Relaxed surfaces of TiGa3 (I4/mmm)

Miller indices refer to the conventional cell with roughly a = 3.8 Å, c = 8.7 Å. A slab's termination, or an adsorbate's site, needn't be the most stable one. Unless it was free, the lattice is the bulk crystal's, which may come from another functional.

A (112) slab with H added as an adsorbate (Ga24HTi8), relaxed in r2SCAN with the first 16 atoms held:
33
Lattice="5.1128 5.3191 0 -5.1128 5.3191 0 0 0 21.5142" pbc="T T F"
Ga 0.179 2.66 5.868
Ga 0.179 7.979 5.868
Ga -2.562 4.051 6.059
Ga 2.55 4.051 6.059
Ga -2.562 6.587 6.059
Ga 2.55 6.587 6.059
Ti -0.05 5.319 6.268
Ti 5.062 5.319 6.268
Ti -1.354 2.66 8.205
Ti -1.354 7.979 8.205
Ga 1.144 1.34 8.36
Ga 1.144 3.979 8.36
Ga -1.527 5.319 8.446
Ga 3.586 5.319 8.446
Ga 1.144 6.659 8.36
Ga 1.144 9.299 8.36
Ga 2.426 2.647 10.561
Ga -0.215 6.643 10.64
Ga 2.486 7.96 10.565
Ga -0.164 9.311 10.611
Ga -0.187 1.325 10.675
Ga -0.192 4.014 10.663
Ti -2.8 5.306 10.779
Ti 2.304 5.294 10.806
Ti 1.007 7.963 12.735
Ti 1.025 2.72 12.823
Ga -1.621 3.909 12.925
Ga 3.605 3.905 12.878
Ga -1.604 6.69 12.947
Ga 3.474 6.671 12.959
Ga -4.298 5.331 13.136
Ga 0.724 5.336 13.166
H 1.5 3.988 14.092

A (112) slab with H added as an adsorbate (Ga24HTi8), relaxed in r2SCAN with the first 16 atoms held:
33
Lattice="5.1128 5.3191 0 -5.1128 5.3191 0 0 0 21.5142" pbc="T T F"
Ga 0.179 2.66 5.868
Ga 0.179 7.979 5.868
Ga -2.562 4.051 6.059
Ga 2.55 4.051 6.059
Ga -2.562 6.587 6.059
Ga 2.55 6.587 6.059
Ti -0.05 5.319 6.268
Ti 5.062 5.319 6.268
Ti -1.354 2.66 8.205
Ti -1.354 7.979 8.205
Ga 1.144 1.34 8.36
Ga 1.144 3.979 8.36
Ga -1.527 5.319 8.446
Ga 3.586 5.319 8.446
Ga 1.144 6.659 8.36
Ga 1.144 9.299 8.36
Ga 2.489 2.66 10.597
Ga -0.179 6.635 10.603
Ga 2.488 7.979 10.576
Ga -0.179 9.322 10.603
Ga -0.203 1.317 10.654
Ga -0.203 4.002 10.654
Ti -2.817 5.333 10.825
Ti 2.296 5.305 10.825
Ti 0.95 7.979 12.721
Ti 0.981 2.66 12.763
Ga 3.562 3.954 12.934
Ga -1.551 6.684 12.934
Ga -1.643 3.921 12.963
Ga 3.469 6.717 12.963
Ga -4.357 5.33 13.153
Ga 0.756 5.308 13.153
H 2.407 2.66 13.933
